Relaxed structures from a DFT study of these cases:
- Al on In's site with added H near the interface of amorphous HfO2 on amorphous In2O3
- Al on In's site near the interface of amorphous HfO2 on amorphous In2O3

They can include metastable forms and reference structures, such as a clean host or a free molecule. Learned potentials proposed many of the starting structures, and made any amorphous part.

A periodic cell (AlHf40In51O158), relaxed in r2SCAN:
250
Lattice="11 0 0 0 11 0 0 0 26.2338" pbc="T T T"
O 10.898 9.511 0.045
O 9.526 7.149 0.241
Hf 7.724 8.187 0.22
Hf 5.576 5.513 0.329
O 5.872 9.502 0.251
O 0.027 4.599 0.434
In 9.867 0.276 0.6
O 1.105 0.84 0.59
In 1.821 5.744 0.617
O 3.903 6.503 0.556
O 7.762 0.891 0.734
O 2.75 3.715 1.009
O 2.844 9.68 1.157
In 5.763 0.372 1.394
In 0.803 2.948 1.466
In 4.395 8.322 1.489
O 3.807 1.295 1.604
O 6.525 7.244 1.686
O 8.694 9.33 1.695
O 9.945 2.002 1.876
In 10.727 8.351 1.95
In 7.971 2.887 2.061
O 5.598 4.635 2.104
O 1.51 7.275 2.126
In 2.166 0.166 2.484
O 6.13 2.045 2.638
In 4.206 3.089 2.718
O 1.069 4.777 2.94
O 8.303 4.736 3.068
O 0.235 10.196 3.121
O 5.649 10.139 3.193
O 1.421 1.968 3.321
O 4.293 7.486 3.443
In 7.499 9.127 3.353
In 6.539 5.927 3.463
In 10.206 5.321 3.702
In 2.383 6.437 3.826
O 10.004 7.423 3.757
In 10.322 1.377 3.888
O 8.284 1.957 4.073
O 3.529 4.507 4.217
O 2.734 10.55 4.501
In 6.374 0.936 4.554
O 4.381 1.99 4.641
O 7.174 7.548 4.572
O 10.444 3.38 4.693
In 1.577 3.621 4.74
In 4.287 9.037 4.899
O 7.915 10.404 4.929
In 0.868 9.609 5.11
O 2.295 8.041 5.304
O 6.491 4.971 5.403
In 8.393 3.53 5.534
O 10.734 0.454 5.693
O 1.288 5.572 5.651
In 8.995 7.465 5.678
In 4.86 3.695 5.818
O 9.338 5.444 5.857
In 3.247 0.864 6.125
O 6.734 2.365 6.205
O 5.147 10.681 6.155
O 1.852 2.566 6.513
O 10.369 8.871 6.456
In 9.008 10.542 6.649
O 4.708 7.897 6.678
In 2.7 6.685 6.986
In 6.1 6.308 7.087
O 4.283 5.173 7.256
O 7.638 7.809 7.271
O 4.263 2.31 7.438
O 9.615 2.979 7.374
In 10.77 4.925 7.368
In 0.344 1.504 7.536
O 1.919 10.865 7.517
In 6.025 1.295 7.823
In 5.761 9.257 7.994
O 7.427 10.717 8.065
O 1.708 5.042 8.233
O 10.366 6.699 8.432
O 10.153 10.998 8.402
In 2.958 3.473 8.529
O 1.894 7.794 8.518
O 7.351 5.144 8.576
In 0.251 9.018 8.571
O 4.695 10.896 8.961
In 8.424 7.056 9.095
In 8.614 3.334 9.285
O 5.925 7.64 9.298
O 1.511 2.048 9.373
In 2.602 0.149 9.547
O 6.637 2.33 9.553
O 10.419 4.286 9.647
O 9.5 8.832 9.776
In 1.19 6.178 9.885
In 8.634 10.757 9.99
In 5.999 4.586 10.097
O 4.069 4.011 10.189
O 1.263 9.848 10.444
O 9.297 1.75 10.651
O 6.718 9.831 10.701
In 5.588 0.643 10.791
In 0.281 2.901 10.994
Al 6.202 7.965 11.046
O 2.921 6.991 11.054
O 7.884 7.242 11.163
O 3.597 0.851 11.297
O 7.71 4.235 11.301
O 1.556 4.584 11.497
O 0.248 7.058 11.508
O 5.627 6.121 11.582
In 3.601 5.236 11.906
In 9.599 8.255 11.887
In 1.871 8.513 11.929
O 8.981 10.275 12.111
In 8.203 2.545 12.413
O 6.683 1.088 12.451
O 0.948 1.618 12.708
O 10.136 3.648 12.79
In 7.554 5.789 12.752
O 5.894 8.54 12.783
In 3.071 2.025 12.903
In 0.115 5.477 12.975
O 4.428 3.542 13.062
In 10.497 0.019 13.304
O 0.168 9.046 13.328
In 7.152 10.204 13.29
O 9.34 6.757 13.444
O 3.179 8.939 13.516
O 9.229 1.569 14.017
O 3.808 5.865 14.017
O 7.176 3.564 14.168
O 1.434 4.057 14.238
Hf 4.675 7.739 14.285
O 6.345 6.136 14.423
O 3.693 0.912 14.541
Hf 0.095 2.665 14.582
O 8.665 9.292 14.707
Hf 5.265 4.238 14.793
O 0.664 6.48 14.779
In 2.281 10.344 14.79
O 6.884 0.377 15.149
O 0.549 0.563 15.11
Hf 10.367 8.047 15.184
Hf 2.33 5.546 15.509
O 5.982 8.456 15.548
Hf 7.915 2.238 15.607
O 9.646 3.659 15.64
O 1.139 8.892 15.76
O 3.508 3.852 15.893
O 3.347 7.246 16.108
Hf 4.876 0.631 16.246
O 5.856 2.636 16.232
O 9.048 6.534 16.189
Hf 7.022 6.929 16.379
O 3.668 9.959 16.39
Hf 8.08 10.123 16.523
O 9.166 0.858 16.598
O 0.884 2.508 16.579
O 5.677 5.37 16.642
O 9.91 9.162 16.953
Hf 9.328 4.795 17.265
Hf 2.386 8.585 17.31
Hf 0.1 0.854 17.423
O 1.768 5.12 17.391
O 8.003 3.268 17.466
O 6.281 10.867 17.51
O 7.433 8.456 17.611
O 3.62 1.28 17.665
Hf 2.551 3.163 17.66
Hf 6.221 4.053 17.999
O 0.75 7.49 18.106
O 1.308 10.356 18.056
O 7.588 5.691 18.224
O 4.372 3.568 18.538
O 10.583 4.529 18.749
O 8.536 10.309 18.833
O 1.461 1.723 18.947
O 10.045 1.623 19.031
Hf 10.204 8.697 18.954
Hf 6.566 9.721 19.121
O 3.167 9.056 19.207
Hf 1.225 5.881 19.343
Hf 2.89 0.178 19.378
O 5.806 7.913 19.457
O 2.102 3.933 19.64
O 3.172 6.275 19.621
O 9.041 7.346 19.828
O 4.94 10.771 19.895
Hf 0.205 3.006 20.122
O 6.136 4.523 20.076
Hf 7.145 6.473 20.202
Hf 8.935 0.624 20.43
O 10.533 10.053 20.394
Hf 4.078 3.745 20.518
Hf 4.019 7.709 20.548
O 7.198 1.849 20.583
O 0.469 7.581 20.595
O 3.665 1.766 20.757
O 7.177 10.298 21.056
O 0.276 5.016 21.16
O 1.982 10.795 21.23
O 9.569 2.555 21.33
O 8.437 5.211 21.264
Hf 5.603 0.839 21.503
O 5.49 6.671 21.536
Hf 7.454 3.546 21.814
Hf 9.886 6.625 21.837
Hf 0.882 9.185 21.817
O 1.085 2.554 21.982
O 3.187 4.768 21.992
O 7.82 7.648 21.983
O 5.367 2.916 22.129
O 2.78 8.107 22.083
O 9.271 0.213 22.396
O 4.274 0 22.743
O 10.02 8.601 22.673
Hf 2.475 1.133 22.83
Hf 8.038 9.625 22.901
Hf 1.303 4.524 23.01
O 6.481 4.816 23.21
O 0.645 6.541 23.191
Hf 10.227 1.862 23.272
Hf 6.521 6.832 23.385
O 8.19 2.8 23.493
O 6.798 0.345 23.553
Hf 4.449 4.438 23.614
O 6.168 8.863 23.635
O 0.798 0.642 23.755
O 3.015 2.86 23.833
O 9.202 6.337 23.88
O 1.18 9.085 23.878
O 10.737 3.74 23.996
O 4.59 6.467 23.998
Hf 2.652 7.348 24.046
O 2.497 5.272 24.501
Hf 5.051 10.35 24.538
Hf 10.484 7.922 24.702
O 8.597 9.071 24.821
O 3.132 0.457 24.877
O 3.561 8.945 24.933
O 9.392 1.198 25.023
Hf 7.453 1.819 25.109
In 9.424 4.843 25.381
O 6.9 6.595 25.441
O 4.993 3.92 25.508
O 5.499 1.171 25.596
O 1.294 7.395 25.628
Hf 1.836 10.095 25.632
In 3.562 2.269 25.891
O 7.869 3.641 26.202

A periodic cell (AlHf40In51O158, charge +1, net moment 1 μB), relaxed in r2SCAN:
250
Lattice="11 0 0 0 11 0 0 0 26.2338" pbc="T T T"
O 10.904 9.514 0.031
Hf 5.394 5.548 0.195
Hf 7.724 8.224 0.237
O 5.853 9.525 0.239
O 9.519 7.216 0.3
O 10.955 4.589 0.402
In 9.829 0.247 0.616
O 1.096 0.86 0.552
O 3.782 6.579 0.607
O 7.734 0.897 0.728
In 1.71 5.76 0.751
O 2.711 3.732 0.982
O 2.813 9.71 1.145
In 5.74 0.399 1.376
In 0.764 2.916 1.362
In 4.379 8.383 1.52
O 3.787 1.321 1.583
O 8.659 9.421 1.703
O 6.518 7.465 1.822
O 9.916 2.001 1.857
In 7.948 2.882 1.987
O 5.539 4.727 2
In 10.649 8.419 1.958
O 1.413 7.351 2.197
In 2.145 0.191 2.468
O 6.102 2.101 2.615
In 4.199 3.139 2.657
O 0.994 4.829 2.866
O 8.257 4.737 2.98
O 0.188 10.267 3.109
O 5.605 10.201 3.2
O 1.365 2.001 3.266
In 7.408 9.073 3.342
In 6.528 5.941 3.39
O 4.207 7.567 3.488
In 10.125 5.406 3.601
O 9.846 7.515 3.748
In 2.348 6.515 3.846
In 10.297 1.432 3.876
O 8.259 1.978 4.051
O 3.485 4.535 4.154
In 6.341 0.942 4.522
O 2.661 10.586 4.515
O 4.34 1.988 4.613
In 1.559 3.646 4.625
O 10.415 3.463 4.746
O 7.028 7.528 4.652
O 7.85 10.38 4.928
In 4.21 9.074 4.962
In 0.777 9.652 5.08
O 6.399 4.923 5.312
O 2.219 8.102 5.382
In 8.29 3.568 5.463
O 1.248 5.627 5.545
O 9.162 5.524 5.646
O 10.683 0.527 5.699
In 8.892 7.564 5.729
In 4.764 3.688 5.783
In 3.192 0.9 6.13
O 6.702 2.351 6.187
O 5.057 10.679 6.213
O 1.831 2.607 6.423
O 10.311 8.942 6.481
In 8.947 10.624 6.645
O 4.601 7.921 6.798
In 6.05 6.329 6.9
In 10.723 4.977 6.953
In 2.613 6.745 7.04
O 4.182 5.214 7.178
O 7.449 7.919 7.288
O 9.613 3.16 7.44
In 0.311 1.647 7.511
O 4.209 2.357 7.454
O 1.859 10.925 7.591
In 6.006 1.365 7.856
In 5.69 9.352 8.015
O 1.524 5.048 8.122
O 7.399 10.779 8.09
O 9.984 6.467 8.254
O 10.117 0.166 8.376
In 2.933 3.631 8.502
O 7.206 5.282 8.538
In 0.372 9.336 8.549
O 1.644 7.716 8.59
O 4.688 0.047 9.064
In 8.203 7.247 9.141
O 1.471 2.201 9.34
In 8.7 3.566 9.357
O 6.608 2.475 9.549
In 2.639 0.394 9.598
O 5.997 8.082 9.622
In 0.59 6.115 9.653
O 9.594 8.903 9.685
In 8.719 10.884 10.003
O 4.027 4.205 10.14
O 10.424 4.417 10.085
In 6.008 4.553 10.084
O 1.365 9.994 10.409
O 9.345 1.869 10.636
In 5.48 1.099 10.858
O 6.783 10.431 10.856
In 0.361 2.867 11.119
O 8.108 7.232 11.192
Al 5.39 7.731 11.243
O 7.747 4.241 11.304
O 3.611 7.416 11.251
O 3.514 1.244 11.352
O 0.543 7.117 11.451
O 1.687 4.63 11.607
O 5.723 6 11.612
In 9.785 8.274 11.807
In 2.026 8.62 11.812
In 3.641 5.352 11.948
O 9.043 10.254 12.071
In 8.325 2.592 12.448
O 6.77 1.117 12.465
In 7.688 5.894 12.69
O 0.914 1.569 12.796
O 5.769 8.551 12.817
O 10.214 3.686 12.917
In 0.24 5.497 12.947
In 2.959 2.298 13.105
O 4.512 3.657 13.065
In 7.161 10.108 13.176
O 0.296 9.024 13.285
O 9.548 6.796 13.439
O 3.168 9.108 13.488
In 10.364 10.862 13.536
O 9.272 1.551 14.047
O 3.929 6.072 14.062
O 7.2 3.318 14.175
O 1.63 3.884 14.243
O 6.683 5.889 14.482
O 3.663 0.997 14.583
Hf 0.119 2.63 14.613
Hf 4.512 8.047 14.589
O 8.864 9.344 14.62
Hf 5.443 4.199 14.784
O 0.796 6.364 14.797
In 2.248 10.421 14.774
O 6.909 0.261 15.087
O 0.522 0.532 15.208
Hf 10.466 7.944 15.154
Hf 2.482 5.467 15.514
O 6.279 8.399 15.456
Hf 7.962 2.112 15.661
O 9.659 3.568 15.69
O 1.214 8.838 15.729
O 3.628 3.799 15.898
O 3.882 9.714 16.053
Hf 4.937 0.586 16.179
O 9.153 6.444 16.21
O 5.918 2.539 16.262
O 3.424 7.171 16.257
Hf 7.123 6.793 16.364
Hf 8.078 9.965 16.467
O 9.176 0.708 16.609
O 0.915 2.476 16.614
O 5.723 5.3 16.662
O 9.929 9.025 16.932
Hf 9.366 4.706 17.306
Hf 2.378 8.534 17.34
Hf 0.135 0.799 17.424
O 1.86 5.049 17.388
O 8.04 3.17 17.52
O 6.303 10.754 17.463
O 3.629 1.099 17.596
Hf 2.612 3.09 17.642
O 7.465 8.337 17.642
Hf 6.262 3.966 18.013
O 1.417 10.327 17.97
O 0.814 7.44 18.112
O 7.641 5.6 18.244
O 4.438 3.37 18.551
O 10.654 4.465 18.755
O 8.563 10.215 18.826
Hf 10.18 8.602 18.942
O 1.512 1.649 18.955
O 10.078 1.564 19.022
Hf 6.593 9.649 19.101
O 3.223 9.003 19.2
Hf 1.286 5.804 19.347
Hf 2.941 0.117 19.394
O 5.832 7.852 19.519
O 2.158 3.861 19.624
O 3.225 6.213 19.641
O 9.062 7.249 19.848
O 4.986 10.735 19.877
Hf 0.251 2.93 20.121
O 6.138 4.479 20.081
Hf 7.151 6.408 20.226
O 10.574 9.97 20.349
Hf 8.961 0.556 20.408
Hf 4.111 3.657 20.514
O 7.23 1.785 20.57
O 0.491 7.496 20.599
Hf 4.05 7.639 20.597
O 3.675 1.686 20.789
O 7.204 10.231 21.04
O 0.326 4.942 21.153
O 2.001 10.701 21.231
O 9.604 2.479 21.319
O 8.461 5.138 21.277
Hf 5.645 0.763 21.51
O 5.497 6.605 21.621
Hf 7.485 3.472 21.807
Hf 9.905 6.555 21.838
Hf 0.892 9.103 21.816
O 1.109 2.467 21.975
O 3.216 4.703 21.967
O 7.833 7.582 21.98
O 5.401 2.85 22.123
O 2.781 7.999 22.125
O 9.305 0.132 22.368
O 10.025 8.533 22.669
O 4.29 10.909 22.718
Hf 2.511 1.063 22.809
Hf 8.048 9.559 22.881
Hf 1.327 4.456 23.001
O 6.522 4.743 23.235
O 0.576 6.442 23.231
Hf 10.256 1.768 23.259
Hf 6.617 6.752 23.448
O 6.801 0.289 23.504
O 8.237 2.739 23.476
Hf 4.469 4.388 23.577
O 6.193 8.787 23.658
O 0.834 0.55 23.76
O 3.021 2.813 23.804
O 9.097 6.301 23.903
O 1.177 8.995 23.892
O 10.765 3.647 23.982
Hf 2.659 7.29 24.11
O 4.68 6.372 24.178
O 2.536 5.227 24.441
Hf 5.059 10.293 24.532
Hf 10.469 7.875 24.726
O 3.156 0.426 24.85
O 8.6 9.051 24.816
O 3.553 8.913 24.948
O 9.39 1.107 25.001
Hf 7.455 1.755 25.074
In 9.399 4.721 25.282
O 4.957 3.864 25.489
O 5.498 1.14 25.554
O 6.899 6.583 25.555
O 1.26 7.31 25.642
Hf 1.817 10.104 25.59
In 3.535 2.247 25.864
O 7.877 3.552 26.132

A periodic cell (AlHf40In51O158, charge +1, net moment 1 μB), relaxed in r2SCAN:
250
Lattice="11 0 0 0 11 0 0 0 26.2338" pbc="T T T"
O 10.898 9.505 0.033
Hf 7.713 8.174 0.227
Hf 5.487 5.555 0.275
O 9.519 7.184 0.292
O 5.848 9.507 0.256
O 10.961 4.579 0.436
In 9.839 0.245 0.625
O 1.08 0.849 0.566
O 3.814 6.528 0.558
O 7.743 0.877 0.739
In 1.754 5.726 0.692
O 2.712 3.707 0.994
O 2.804 9.704 1.138
In 5.737 0.38 1.386
In 0.767 2.904 1.393
In 4.339 8.339 1.478
O 3.786 1.304 1.594
O 6.445 7.271 1.667
O 8.657 9.356 1.698
O 9.915 1.988 1.888
In 10.697 8.37 1.929
In 7.944 2.87 2.02
O 5.546 4.663 2.052
O 1.484 7.316 2.149
In 2.139 0.173 2.473
O 6.106 2.061 2.636
In 4.194 3.105 2.688
O 1.025 4.805 2.897
O 8.242 4.719 3.041
O 0.192 10.229 3.101
O 5.61 10.193 3.219
O 1.374 1.978 3.287
In 7.449 9.174 3.347
In 6.486 5.943 3.419
O 4.232 7.533 3.458
In 10.143 5.353 3.601
In 2.347 6.482 3.843
O 10.006 7.471 3.76
In 10.297 1.421 3.91
O 8.256 1.977 4.081
O 3.5 4.524 4.184
O 7.129 7.562 4.521
O 2.669 10.564 4.519
In 6.334 0.956 4.56
O 4.342 1.994 4.645
O 10.429 3.439 4.749
In 1.575 3.62 4.658
In 4.221 9.055 4.924
O 7.866 10.414 4.966
In 0.785 9.607 5.068
O 6.397 4.995 5.378
O 2.232 8.067 5.374
In 8.292 3.584 5.469
O 1.287 5.594 5.592
In 8.943 7.538 5.65
O 10.699 0.483 5.712
O 9.21 5.502 5.674
In 4.781 3.709 5.814
In 3.195 0.876 6.144
O 6.688 2.393 6.21
O 5.077 10.675 6.196
O 1.822 2.56 6.443
O 10.351 8.9 6.5
O 4.617 7.911 6.732
In 8.977 10.572 6.678
In 10.747 4.936 6.998
In 6.04 6.338 7.052
In 2.626 6.718 7.056
O 7.549 7.886 7.194
O 4.197 5.196 7.26
O 9.62 3.112 7.431
In 0.313 1.595 7.539
O 4.204 2.341 7.467
O 1.878 10.889 7.623
In 6.01 1.394 7.883
In 5.71 9.347 7.955
O 7.402 10.787 8.107
O 1.544 5 8.155
O 10.099 6.461 8.301
O 10.119 0.106 8.418
In 2.95 3.592 8.548
O 7.269 5.219 8.583
In 0.38 9.272 8.585
O 1.702 7.665 8.671
O 4.71 10.999 9.036
In 8.292 7.184 9.055
In 8.63 3.475 9.328
O 6.008 7.809 9.312
O 1.473 2.167 9.372
In 2.651 0.36 9.62
O 6.62 2.459 9.588
In 0.66 6.004 9.749
O 9.568 8.845 9.704
In 8.637 10.811 10.013
O 10.337 4.358 10.051
In 5.987 4.626 10.14
O 4.032 4.166 10.197
O 1.329 9.992 10.429
O 9.264 1.829 10.653
O 6.688 9.952 10.849
In 5.582 0.809 10.865
O 3.298 7.35 10.911
In 0.3 2.841 11.107
Al 6.162 8.081 11.089
O 7.874 7.373 11.185
O 3.605 1.155 11.34
O 7.659 4.342 11.405
O 1.6 4.705 11.501
O 5.594 6.255 11.53
O 0.409 7.123 11.474
In 9.681 8.279 11.828
In 3.595 5.399 11.907
In 1.913 8.627 11.868
O 9.024 10.284 12.064
O 6.723 1.193 12.498
In 8.251 2.635 12.462
O 0.964 1.592 12.771
In 7.5 5.963 12.77
O 10.193 3.663 12.897
In 0.155 5.495 12.948
O 5.858 8.556 12.864
In 3.035 2.264 13.03
O 4.48 3.75 13.108
In 7.144 10.232 13.197
O 0.237 9.01 13.299
O 9.399 6.792 13.394
O 3.205 9.11 13.424
In 10.326 10.867 13.56
O 3.603 6.25 13.882
O 9.26 1.578 14.042
O 1.609 3.936 14.186
O 7.263 3.492 14.267
O 6.299 6.068 14.469
Hf 4.586 8.005 14.499
O 3.683 1.013 14.575
Hf 0.151 2.634 14.582
O 8.864 9.399 14.617
In 2.274 10.414 14.742
O 0.646 6.334 14.832
Hf 5.421 4.162 14.855
O 6.92 0.306 15.122
O 0.54 0.529 15.174
Hf 10.429 7.975 15.162
Hf 2.414 5.507 15.461
O 6.307 8.475 15.514
Hf 7.986 2.132 15.669
O 9.713 3.569 15.703
O 1.219 8.823 15.695
O 3.602 3.861 15.885
O 3.877 9.72 16.029
Hf 4.938 0.574 16.187
O 9.039 6.447 16.153
O 3.471 7.149 16.227
O 5.921 2.534 16.273
Hf 7.059 6.835 16.422
Hf 8.061 9.971 16.481
O 9.192 0.712 16.605
O 0.967 2.47 16.574
O 5.754 5.253 16.703
O 9.913 9.001 16.925
Hf 9.363 4.729 17.284
Hf 2.41 8.533 17.295
Hf 0.155 0.825 17.415
O 1.833 5.07 17.367
O 8.071 3.174 17.522
O 6.298 10.755 17.484
O 3.642 1.114 17.598
Hf 2.613 3.131 17.641
O 7.481 8.341 17.687
O 1.415 10.335 17.943
Hf 6.293 3.943 18.063
O 0.822 7.46 18.088
O 7.647 5.601 18.277
O 4.44 3.39 18.554
O 10.645 4.48 18.74
O 8.571 10.233 18.825
O 1.519 1.674 18.942
Hf 10.196 8.617 18.948
O 10.09 1.576 19.022
Hf 6.598 9.664 19.126
O 3.23 9.023 19.157
Hf 1.28 5.826 19.325
Hf 2.942 0.132 19.383
O 5.83 7.865 19.498
O 2.158 3.886 19.618
O 3.215 6.236 19.62
O 9.073 7.269 19.855
O 4.981 10.734 19.902
Hf 0.25 2.951 20.119
O 6.142 4.478 20.106
Hf 7.16 6.423 20.227
Hf 8.972 0.571 20.412
O 10.58 9.992 20.351
Hf 4.112 3.669 20.524
O 7.232 1.803 20.568
O 0.498 7.52 20.574
Hf 4.042 7.666 20.566
O 3.678 1.7 20.786
O 0.319 4.955 21.144
O 7.215 10.251 21.051
O 2.006 10.72 21.224
O 9.608 2.492 21.325
O 8.464 5.151 21.277
Hf 5.651 0.779 21.525
O 5.488 6.626 21.575
Hf 7.483 3.489 21.819
Hf 9.92 6.561 21.833
Hf 0.9 9.118 21.811
O 1.116 2.485 21.971
O 3.221 4.716 21.976
O 7.831 7.594 21.986
O 5.402 2.851 22.137
O 2.791 8.044 22.102
O 9.312 0.147 22.377
O 10.031 8.542 22.661
O 4.291 10.933 22.733
Hf 2.514 1.081 22.811
Hf 8.058 9.571 22.891
Hf 1.337 4.469 22.997
O 6.507 4.768 23.213
O 0.649 6.478 23.18
Hf 10.259 1.788 23.268
Hf 6.553 6.785 23.407
O 6.808 0.308 23.519
O 8.239 2.762 23.495
Hf 4.469 4.401 23.606
O 6.182 8.819 23.645
O 0.839 0.573 23.768
O 3.032 2.822 23.811
O 9.199 6.292 23.894
O 1.175 9.018 23.886
O 10.779 3.664 23.989
O 4.633 6.414 24.09
Hf 2.65 7.297 24.082
O 2.523 5.226 24.469
Hf 5.054 10.305 24.542
Hf 10.474 7.876 24.715
O 8.593 9.031 24.815
O 3.158 0.443 24.865
O 3.544 8.923 24.945
O 9.398 1.12 25.012
Hf 7.464 1.763 25.091
In 9.412 4.736 25.307
O 4.981 3.898 25.512
O 6.925 6.558 25.463
O 5.506 1.147 25.573
O 1.255 7.307 25.629
Hf 1.812 10.117 25.583
In 3.561 2.262 25.874
O 7.883 3.564 26.165

A periodic cell (AlHf40In51O158, charge +2), relaxed in r2SCAN:
250
Lattice="11 0 0 0 11 0 0 0 26.2338" pbc="T T T"
O 10.905 9.518 0.032
Hf 5.368 5.512 0.166
O 9.523 7.228 0.317
Hf 7.737 8.236 0.255
O 5.848 9.51 0.259
O 10.957 4.589 0.381
In 9.822 0.25 0.607
O 1.108 0.859 0.553
O 3.782 6.564 0.645
O 7.728 0.911 0.727
In 1.697 5.766 0.756
O 2.724 3.73 0.981
O 2.809 9.692 1.155
In 5.752 0.39 1.389
In 0.767 2.92 1.35
In 4.394 8.381 1.507
O 3.801 1.312 1.585
O 8.675 9.468 1.707
O 9.929 2.002 1.847
O 6.607 7.52 1.917
In 7.958 2.866 1.975
O 5.571 4.739 1.987
In 10.64 8.441 1.963
O 1.374 7.338 2.232
In 2.157 0.191 2.46
O 6.113 2.107 2.624
In 4.217 3.144 2.637
O 0.974 4.81 2.847
O 8.26 4.676 3.094
O 0.21 10.263 3.131
O 5.655 10.201 3.232
O 1.372 1.999 3.263
In 6.54 5.957 3.393
In 7.46 9.038 3.379
O 4.236 7.57 3.483
In 10.144 5.444 3.62
O 9.731 7.538 3.726
In 2.381 6.517 3.839
In 10.327 1.423 3.867
O 8.287 1.905 4.032
O 3.483 4.554 4.123
In 6.36 0.928 4.518
O 2.699 10.588 4.511
O 4.338 2.009 4.598
In 1.567 3.648 4.603
O 10.418 3.475 4.766
O 6.99 7.519 4.774
In 4.25 9.089 4.943
O 7.859 10.316 5.001
In 0.826 9.662 5.093
In 8.276 3.598 5.339
O 6.393 4.921 5.282
O 2.27 8.103 5.391
O 1.234 5.64 5.511
O 10.74 0.534 5.699
O 9.158 5.547 5.682
In 4.751 3.718 5.75
In 8.9 7.589 5.771
In 3.215 0.924 6.111
O 6.728 2.377 6.138
O 5.106 10.721 6.173
O 1.85 2.622 6.412
O 10.346 8.941 6.485
In 9.016 10.664 6.645
In 6.08 6.365 6.823
In 10.743 4.912 6.928
O 4.65 7.986 6.857
In 2.612 6.738 7.032
O 4.207 5.27 7.131
O 4.239 2.404 7.427
O 7.433 7.947 7.45
In 0.349 1.646 7.519
O 9.645 3.113 7.452
O 1.913 10.932 7.582
In 6.049 1.456 7.83
In 5.774 9.452 7.898
O 1.552 5.025 8.089
O 7.456 10.859 8.109
O 10.141 6.475 8.201
O 10.182 0.134 8.383
In 2.955 3.624 8.5
O 7.198 5.312 8.533
O 1.723 7.697 8.63
In 0.424 9.295 8.553
O 4.729 0.109 8.987
In 8.412 7.099 9.116
In 8.7 3.487 9.345
O 1.496 2.207 9.35
In 2.66 0.396 9.59
O 6.642 2.469 9.56
In 0.702 6.05 9.691
O 9.634 8.868 9.671
O 5.956 8.812 10.027
In 8.755 10.832 9.974
O 4.029 4.266 10.124
O 10.392 4.418 10.052
In 6.016 4.542 10.088
O 1.379 10.004 10.402
O 9.342 1.824 10.632
O 6.65 9.951 10.698
In 5.538 0.919 10.816
In 0.341 2.877 11.109
O 8.054 7.229 11.126
O 3.58 1.19 11.333
O 7.731 4.239 11.307
O 3.59 7.455 11.262
O 0.512 7.135 11.443
Al 5.324 7.803 11.432
O 1.655 4.708 11.513
O 5.714 6.072 11.561
In 9.742 8.259 11.796
In 1.982 8.641 11.839
In 3.624 5.372 11.953
O 8.966 10.231 12.031
O 6.832 1.003 12.342
In 8.265 2.562 12.435
In 7.674 5.892 12.675
O 0.938 1.589 12.766
O 10.195 3.684 12.883
In 0.215 5.502 12.94
O 5.747 8.586 12.953
In 2.997 2.255 13.07
O 4.483 3.689 13.051
O 0.244 9.036 13.271
In 7.154 10.121 13.267
O 9.507 6.803 13.412
O 3.133 9.111 13.509
In 10.32 10.866 13.507
O 9.258 1.557 14.024
O 3.908 6.104 14.068
O 7.164 3.308 14.161
O 1.608 3.919 14.193
O 6.682 5.893 14.477
O 3.663 0.995 14.588
Hf 0.117 2.639 14.584
O 8.83 9.366 14.62
Hf 4.461 8.08 14.686
Hf 5.426 4.216 14.788
O 0.767 6.382 14.778
In 2.225 10.438 14.796
O 6.893 0.288 15.109
O 0.492 0.539 15.173
Hf 10.448 7.959 15.155
Hf 2.451 5.471 15.505
O 6.246 8.402 15.533
Hf 7.953 2.135 15.656
O 9.655 3.578 15.668
O 1.196 8.835 15.722
O 3.604 3.813 15.883
O 3.853 9.722 16.074
Hf 4.926 0.606 16.2
O 9.156 6.461 16.206
O 5.906 2.552 16.272
O 3.383 7.168 16.291
Hf 7.121 6.797 16.38
Hf 8.069 9.986 16.496
O 9.162 0.729 16.602
O 0.914 2.476 16.583
O 5.713 5.307 16.657
O 9.93 9.066 16.919
Hf 9.365 4.713 17.296
Hf 0.121 0.813 17.414
O 1.819 5.053 17.376
Hf 2.328 8.533 17.367
O 8.035 3.184 17.508
O 6.277 10.734 17.471
O 3.625 1.12 17.607
Hf 2.591 3.104 17.642
O 7.518 8.331 17.672
O 1.422 10.353 17.94
Hf 6.254 3.976 18.014
O 0.762 7.446 18.119
O 7.635 5.604 18.241
O 4.418 3.402 18.54
O 10.633 4.462 18.758
O 8.537 10.239 18.815
O 1.495 1.662 18.941
Hf 10.114 8.598 18.933
O 10.066 1.562 19.019
Hf 6.574 9.637 19.113
O 3.185 9.006 19.212
Hf 2.924 0.122 19.394
Hf 1.257 5.808 19.357
O 5.809 7.836 19.5
O 2.141 3.868 19.622
O 3.195 6.224 19.633
O 9.036 7.24 19.869
O 4.967 10.719 19.882
Hf 0.235 2.929 20.123
O 6.125 4.479 20.084
Hf 7.13 6.403 20.243
O 10.55 9.955 20.332
Hf 8.944 0.56 20.406
Hf 4.094 3.654 20.507
O 7.211 1.78 20.567
O 0.469 7.481 20.611
Hf 4.032 7.638 20.596
O 3.664 1.683 20.779
O 7.192 10.221 21.041
O 0.311 4.937 21.16
O 1.975 10.704 21.225
O 9.585 2.475 21.318
O 8.446 5.132 21.284
Hf 5.63 0.757 21.511
O 5.481 6.618 21.634
Hf 7.471 3.467 21.808
Hf 9.886 6.549 21.848
Hf 0.872 9.098 21.808
O 1.095 2.46 21.971
O 3.204 4.702 21.961
O 7.818 7.576 21.994
O 5.385 2.846 22.123
O 2.762 7.993 22.125
O 9.296 0.124 22.362
O 10.013 8.529 22.674
O 4.275 10.899 22.716
Hf 2.492 1.054 22.808
Hf 8.04 9.554 22.885
Hf 1.315 4.447 23.003
O 6.51 4.742 23.237
Hf 10.242 1.758 23.256
O 0.548 6.429 23.253
O 6.788 0.289 23.497
O 8.225 2.742 23.48
Hf 6.614 6.747 23.471
Hf 4.456 4.374 23.565
O 6.19 8.782 23.673
O 0.818 0.544 23.761
O 3.001 2.806 23.8
O 9.063 6.302 23.919
O 1.169 8.987 23.889
O 10.754 3.634 23.977
Hf 2.65 7.284 24.106
O 4.676 6.351 24.203
O 2.528 5.223 24.439
Hf 5.05 10.287 24.528
Hf 10.464 7.873 24.732
O 3.145 0.412 24.846
O 8.599 9.054 24.824
O 9.371 1.103 24.996
O 3.553 8.898 24.953
Hf 7.436 1.754 25.07
In 9.393 4.703 25.267
O 4.955 3.822 25.469
O 5.491 1.115 25.56
O 6.869 6.6 25.602
Hf 1.815 10.084 25.594
O 1.268 7.324 25.654
In 3.52 2.226 25.861
O 7.868 3.557 26.137
